Relaxed structures from a DFT study of an O vacancy holding one H in amorphous InGaZnO4 of low density (5.24 g/cm³)

They can include metastable forms and reference structures, such as a clean host or a free molecule. Learned potentials proposed many of the starting structures, and made any amorphous part.

A periodic cell (Ga24HIn24O95Zn24, charge +1), relaxed in HSE06:
168
Lattice="13.4899 0 0 0 13.4899 0 0 0 13.4899" pbc="T T T"
In 4.815 2.83 0.043
Ga 0.176 4.089 0.012
O 5.914 7.73 0.025
O 11.607 8.249 0.034
O 10.101 11.209 0.361
O 5.54 0.81 0.532
O 9.269 2.794 0.576
Zn 8.222 12.165 0.596
In 7.562 1.606 0.669
O 7.215 10.559 0.74
O 2.94 2.164 0.766
Ga 7.539 7.452 0.899
O 7.969 5.691 1.077
O 0.574 9.127 1.279
In 3.77 0.176 1.509
O 8.815 0.202 1.539
O 6.375 3.331 1.457
Zn 0.821 6.133 1.487
O 2.683 6.571 1.463
O 10.751 4.784 1.577
O 0.687 4.105 1.749
Ga 12.427 8.431 1.69
Zn 2.444 8.655 1.796
O 3.283 10.45 1.772
Zn 10.779 0.379 1.86
Ga 9.978 3.216 2.22
Ga 10.419 10.932 2.207
O 12.852 6.845 2.527
Ga 7.348 10.07 2.46
O 7.592 8.178 2.601
O 11.296 2.064 2.685
In 1.865 2.713 2.683
O 11.191 9.332 2.676
In 7.118 4.756 2.816
O 5.6 6.22 2.838
Ga 11.462 5.731 2.942
O 11.357 12.305 2.91
O 2.483 0.753 2.995
O 8.919 10.533 3.202
In 3.59 5.854 3.254
O 5.753 9.899 3.313
Ga 4.162 10.868 3.322
O 4.55 12.688 3.276
O 8.615 3.355 3.38
O 3.677 8.004 3.451
Ga 5.644 8.001 3.454
O 3.365 3.814 3.574
Zn 9.601 8.594 3.687
O 0.525 2.197 4.202
Ga 12.251 2.679 4.154
O 11.992 4.511 4.235
O 10.497 6.838 4.165
Ga 3.595 0.366 4.405
Zn 11.957 11.738 4.596
O 7.565 5.419 4.782
O 3.275 10.456 4.846
Zn 8.797 3.845 5.172
O 4.39 1.73 5.309
O 5.758 7.945 5.326
Zn 3.375 8.587 5.292
Ga 3.882 3.561 5.433
O 3.841 5.626 5.38
O 11.82 1.484 5.496
O 8.762 8.676 5.615
O 0.063 12.233 5.558
In 0.431 0.768 5.73
Zn 8.94 6.574 5.724
In 11.822 6.095 5.79
Zn 2.059 11.51 5.863
O 2.662 13.35 5.919
In 5.847 5.871 5.998
O 11.453 10.483 5.983
O 10.091 4.986 6.207
O 5.6 3.839 6.275
Ga 7.073 8.563 6.47
O 2.491 3.723 6.658
Zn 2.112 5.727 6.68
O 0.071 5.89 6.723
O 2.54 7.756 6.733
Ga 10.259 9.295 6.67
O 8.764 2.801 6.837
Zn 10.641 1.359 6.907
Zn 4.171 0.735 7.06
O 10.871 7.6 7.13
Zn 13.078 10.986 7.148
O 7.404 6.791 7.162
In 6.756 2.548 7.354
O 1.466 10.547 7.382
O 6.138 0.594 7.498
O 0.599 1.506 7.593
Ga 9.931 4.023 7.755
O 6.437 9.563 7.811
Ga 2.009 2.627 8.04
Ga 1.792 8.879 7.964
O 10.214 0.067 8.172
O 9.544 10.084 8.174
O 11.117 2.774 8.42
Zn 10.494 11.748 8.41
Zn -0.001 6.51 8.525
O 3.435 1.603 8.599
O 0.176 8.408 8.685
O 2.02 5.828 8.773
O 5.105 6.76 8.81
O 6.893 4.203 8.866
O 12.264 11.185 8.87
O 9.788 5.325 9.008
Zn 10.27 7.327 8.961
Zn 5.038 8.887 9.035
Ga 6.836 0.084 9.124
Zn 12.993 2.157 9.057
H 5.975 3.974 9.166
In 7.09 6.346 9.26
O 3.076 8.636 9.43
In 7.88 9.775 9.405
O 1.104 3.191 9.536
Ga 3.431 6.723 9.467
O 7.673 12.008 9.531
O 8.078 1.451 9.576
O 8.547 7.693 9.785
In 10.204 1.212 9.927
Ga 4.683 2.046 9.95
In 12.625 9.623 10.077
O 12.845 5.62 10.216
O 5.403 0.279 10.277
Zn 11.08 4.624 10.263
O 6.262 8.957 10.493
O 12.181 1.257 10.564
In 7.795 3.232 10.641
In 1.353 4.911 10.611
O 11.07 8.28 10.644
O 9.874 3.135 11.053
O 2.891 6.403 11.241
Ga 8.422 12.198 11.191
O 10.107 12.891 11.201
O 7.555 5.384 11.251
Zn 2.17 8.425 11.29
Zn 8.939 6.802 11.545
O 0.283 8.523 11.49
O 8.594 10.363 11.454
O 3.905 2.033 11.705
O 10.564 5.761 11.919
In 12.332 6.995 11.929
O 12.035 10.706 12.025
O 1.623 10.886 12.215
In 5.365 13.097 12.217
Ga 12.577 1.359 12.318
O 1.541 3.757 12.322
O 5.228 11.022 12.252
Zn 1.533 12.686 12.329
O 0.902 0.914 12.378
O 6.845 2.797 12.426
In 6.656 9.493 12.434
Ga 2.269 2.111 12.474
In 10.225 9.398 12.471
O 7.492 13.093 12.476
Ga 11.154 12.22 12.576
O 12.272 3.058 12.956
In 10.419 4.05 13.002
O 8.554 8.125 12.975
O 3.121 8.597 12.977
Zn 0.182 9.828 13.001
In 6.825 4.813 13.128
O 4.784 4.885 13.119
O 0.035 5.872 13.174
In 3.969 6.741 13.191
In 3.476 10.632 13.213
O 3.362 12.828 13.175
O 11.808 0.152 13.483

A periodic cell (Ga24HIn24O95Zn24, charge +1), relaxed in r2SCAN:
168
Lattice="13.4899 0 0 0 13.4899 0 0 0 13.4899" pbc="T T T"
O 11.712 0.213 0.001
Ga 0.124 4.167 0.093
O 11.581 8.259 0.065
O 10.109 11.22 0.349
O 5.555 0.815 0.506
In 7.575 1.636 0.639
O 9.287 2.813 0.566
Zn 8.261 12.161 0.609
O 7.2 10.577 0.692
O 2.978 2.191 0.81
Ga 7.575 7.425 0.896
O 8.008 5.661 1.059
O 0.584 9.137 1.271
O 6.36 3.351 1.386
In 3.736 0.187 1.491
O 8.804 0.218 1.539
O 2.669 6.569 1.458
O 10.793 4.811 1.607
Zn 0.802 6.176 1.6
Ga 12.429 8.448 1.7
Zn 10.763 0.416 1.844
O 0.657 4.14 1.834
Zn 2.443 8.649 1.796
O 3.269 10.453 1.761
Ga 9.992 3.242 2.218
Ga 10.437 10.957 2.206
Ga 7.346 10.073 2.414
O 12.831 6.892 2.628
O 7.61 8.179 2.586
O 11.299 2.081 2.701
In 1.856 2.73 2.722
O 5.581 6.255 2.737
O 11.206 9.363 2.706
In 7.068 4.745 2.806
O 11.357 12.351 2.9
O 2.437 0.742 3.005
Ga 11.433 5.764 3.015
O 8.91 10.559 3.165
O 8.602 3.376 3.347
In 3.586 5.855 3.251
O 5.752 9.896 3.282
Ga 4.161 10.877 3.305
O 4.547 12.704 3.257
O 3.655 8.015 3.447
Ga 5.632 7.999 3.44
O 3.401 3.81 3.574
Zn 9.593 8.621 3.667
Ga 12.218 2.69 4.2
O 10.379 6.837 4.181
O 0.512 2.251 4.253
O 11.879 4.515 4.327
Ga 3.589 0.381 4.391
Zn 11.95 11.821 4.594
O 7.408 5.329 4.815
O 3.303 10.48 4.856
Zn 8.833 3.825 5.138
O 4.432 1.773 5.241
O 5.718 7.954 5.32
Zn 3.383 8.607 5.289
O 3.825 5.608 5.389
O 11.806 1.462 5.525
Ga 3.883 3.584 5.456
O 0.101 12.243 5.545
Zn 8.818 6.56 5.581
O 8.744 8.731 5.573
In 0.405 0.792 5.758
In 11.701 6.05 5.947
Zn 2.078 11.541 5.863
O 11.419 10.599 5.988
O 2.71 13.386 5.952
In 5.763 5.895 6.165
O 9.896 5.025 6.288
Ga 7.064 8.605 6.425
O 2.405 3.705 6.589
O 5.489 3.856 6.555
Ga 10.243 9.352 6.627
O 8.861 2.636 6.678
Zn 2.047 5.716 6.657
O 2.521 7.722 6.687
O 0.021 5.831 6.797
Zn 10.527 1.437 6.89
Zn 4.226 0.852 6.986
O 7.44 6.848 7.112
O 10.962 7.725 7.113
Zn 13.08 10.993 7.118
In 6.905 2.621 7.376
O 1.467 10.525 7.35
O 6.093 0.737 7.604
O 0.57 1.516 7.642
O 6.418 9.588 7.783
Ga 9.679 4.098 7.901
Ga 1.798 8.851 7.932
Ga 1.954 2.69 8.026
O 10.195 0.081 8.169
O 9.541 10.126 8.156
Zn 10.53 11.773 8.384
O 3.5 1.763 8.527
O 10.983 2.803 8.472
Zn 13.483 6.474 8.586
O 5.159 6.607 8.626
O 7.76 4.184 8.651
O 2.069 5.752 8.736
O 0.232 8.371 8.744
O 12.298 11.203 8.851
O 10.269 5.489 8.956
Zn 10.396 7.432 8.958
Zn 5.055 8.876 8.986
Zn 12.919 2.204 9.057
Ga 6.753 0.118 9.198
In 7.176 6.265 9.171
Ga 3.499 6.664 9.377
O 3.139 8.581 9.364
In 7.887 9.744 9.376
O 7.576 12.017 9.55
O 7.99 1.466 9.63
O 1.114 3.137 9.601
O 8.6 7.671 9.723
In 10.205 1.217 9.923
In 12.696 9.672 10.099
Ga 3.648 0.983 10.156
Zn 11.239 4.577 10.285
O 12.968 5.626 10.322
O 5.279 0.141 10.351
O 6.273 8.839 10.443
H 2.462 13.375 10.409
O 12.198 1.267 10.585
In 7.913 3.316 10.626
In 1.45 4.885 10.636
O 11.11 8.344 10.658
O 9.954 3.156 11.086
O 10.133 12.861 11.149
O 7.542 5.41 11.196
O 2.966 6.405 11.179
Zn 2.199 8.386 11.235
Ga 8.448 12.176 11.152
O 8.588 10.341 11.416
Zn 8.978 6.827 11.478
O 0.329 8.55 11.526
O 3.699 2.093 11.634
O 10.58 5.807 11.907
Zn 1.735 12.788 11.938
In 12.363 7.032 11.956
O 12.076 10.736 12.04
O 1.624 10.947 12.129
O 5.209 10.902 12.202
O 6.827 2.829 12.338
In 5.471 12.942 12.32
Ga 12.568 1.391 12.353
O 1.534 3.853 12.438
In 6.668 9.412 12.397
O 0.867 0.901 12.527
In 10.24 9.415 12.464
O 7.559 13.095 12.465
Ga 2.154 2.168 12.609
Ga 11.175 12.245 12.569
O 8.551 8.119 12.946
O 12.27 3.103 12.979
In 10.422 4.128 13.028
O 4.748 4.855 13.021
O 3.102 8.582 12.957
Zn 0.239 9.9 13.009
In 6.795 4.858 13.102
O 3.422 12.823 13.136
In 3.958 6.726 13.186
In 3.42 10.628 13.187
O 13.462 5.95 13.317
In 4.824 2.799 13.411
O 5.941 7.643 13.483

A periodic cell (Ga24HIn24O95Zn24, charge +1), relaxed in HSE06:
168
Lattice="13.4899 0 0 0 13.4899 0 0 0 13.4899" pbc="T T T"
O 11.735 0.195 0.003
Ga 0.115 4.147 0.076
O 11.571 8.259 0.062
O 10.12 11.222 0.368
O 5.553 0.832 0.499
O 9.269 2.832 0.553
Zn 8.271 12.178 0.604
In 7.564 1.654 0.659
O 7.252 10.568 0.712
O 2.986 2.209 0.798
Ga 7.555 7.436 0.874
O 7.976 5.67 1.025
O 0.57 9.14 1.265
O 6.354 3.349 1.383
In 3.746 0.211 1.485
O 8.797 0.241 1.539
O 2.67 6.565 1.457
O 10.778 4.808 1.609
Zn 0.803 6.155 1.565
Ga 12.428 8.439 1.692
O 0.664 4.121 1.806
Zn 2.434 8.658 1.788
O 3.252 10.464 1.775
Zn 10.77 0.399 1.855
Ga 9.991 3.231 2.199
Ga 10.439 10.944 2.216
Ga 7.358 10.067 2.43
O 12.836 6.877 2.6
O 7.579 8.173 2.567
O 11.291 2.077 2.7
In 1.849 2.732 2.721
O 11.219 9.356 2.705
In 7.095 4.743 2.765
O 5.589 6.232 2.775
O 11.348 12.334 2.922
O 2.464 0.768 2.994
Ga 11.449 5.751 3.007
In 3.592 5.857 3.234
O 8.923 10.53 3.187
O 4.545 12.716 3.242
O 8.601 3.359 3.325
O 5.749 9.908 3.264
Ga 4.163 10.889 3.302
O 3.667 8.009 3.432
Ga 5.638 8.008 3.416
O 3.365 3.827 3.576
Zn 9.63 8.62 3.697
O 0.503 2.222 4.237
Ga 12.217 2.68 4.191
O 10.428 6.831 4.195
O 11.892 4.506 4.318
Ga 3.602 0.392 4.384
Zn 11.968 11.788 4.606
O 7.484 5.341 4.752
O 3.301 10.48 4.843
Zn 8.865 3.821 5.111
O 4.427 1.784 5.245
O 5.76 7.95 5.286
Zn 3.36 8.607 5.266
Ga 3.875 3.596 5.441
O 3.844 5.622 5.361
O 11.8 1.472 5.527
Zn 8.861 6.557 5.606
O 8.763 8.698 5.601
O 0.104 12.249 5.559
In 0.377 0.789 5.755
In 11.717 6.04 5.934
Zn 2.101 11.543 5.88
O 2.743 13.376 5.94
In 5.82 5.876 5.992
O 11.444 10.553 5.995
O 9.925 5.005 6.293
Ga 7.072 8.575 6.434
O 5.518 3.876 6.476
O 2.429 3.734 6.603
O 8.841 2.637 6.66
Zn 2.059 5.74 6.676
O 2.515 7.743 6.689
Ga 10.259 9.331 6.654
O 0.019 5.844 6.791
Zn 10.512 1.434 6.889
Zn 4.227 0.838 6.986
O 7.398 6.793 7.092
O 10.948 7.69 7.131
Zn 13.102 10.976 7.135
In 6.882 2.628 7.322
O 1.493 10.533 7.368
O 6.103 0.76 7.625
O 0.585 1.523 7.617
O 6.434 9.556 7.782
Ga 9.657 4.072 7.894
Ga 1.962 2.698 8.015
Ga 1.818 8.861 7.956
O 10.221 0.082 8.178
O 9.542 10.121 8.163
Zn 10.536 11.768 8.388
O 3.497 1.761 8.524
O 10.972 2.807 8.469
Zn 0.004 6.504 8.576
O 7.713 4.118 8.651
O 0.231 8.398 8.736
O 2.075 5.777 8.762
O 5.177 6.674 8.82
O 12.298 11.184 8.86
Zn 12.931 2.187 9.047
O 10.122 5.471 8.994
Zn 10.336 7.414 8.966
Zn 5.083 8.831 9.022
In 7.189 6.195 9.14
Ga 6.772 0.129 9.211
O 3.124 8.583 9.396
In 7.882 9.769 9.378
Ga 3.487 6.674 9.454
O 7.598 12.031 9.546
O 1.102 3.166 9.564
O 8.025 1.428 9.697
O 8.529 7.67 9.712
In 10.218 1.214 9.928
In 12.664 9.65 10.099
Ga 3.667 0.993 10.154
Zn 11.197 4.602 10.273
O 12.937 5.638 10.301
O 5.289 0.142 10.356
H 2.479 13.375 10.388
O 6.268 9.023 10.478
O 12.201 1.278 10.586
In 7.92 3.289 10.633
In 1.409 4.892 10.628
O 11.086 8.329 10.659
O 9.953 3.153 11.088
O 7.546 5.38 11.181
O 2.91 6.401 11.228
Ga 8.457 12.187 11.153
O 10.135 12.881 11.173
Zn 2.18 8.416 11.265
O 8.622 10.36 11.423
Zn 8.954 6.825 11.466
O 0.299 8.548 11.523
O 3.702 2.099 11.63
O 10.567 5.803 11.916
Zn 1.752 12.788 11.932
In 12.341 7.029 11.958
O 12.055 10.728 12.038
O 1.632 10.947 12.145
O 6.818 2.835 12.338
O 5.211 10.934 12.315
In 5.467 12.959 12.326
Ga 12.573 1.378 12.354
O 1.499 3.827 12.4
In 6.676 9.455 12.427
O 0.873 0.902 12.512
In 10.233 9.415 12.47
O 7.549 13.079 12.465
Ga 2.16 2.164 12.606
Ga 11.17 12.237 12.577
O 8.544 8.123 12.937
O 12.256 3.08 12.995
In 10.427 4.119 13.019
O 4.752 4.871 13.035
O 3.1 8.594 12.98
Zn 0.223 9.908 13.001
In 6.789 4.856 13.07
O 3.418 12.844 13.147
In 3.95 6.737 13.186
In 3.407 10.643 13.216
O 13.443 5.925 13.293
In 4.824 2.812 13.404
O 5.926 7.666 13.471
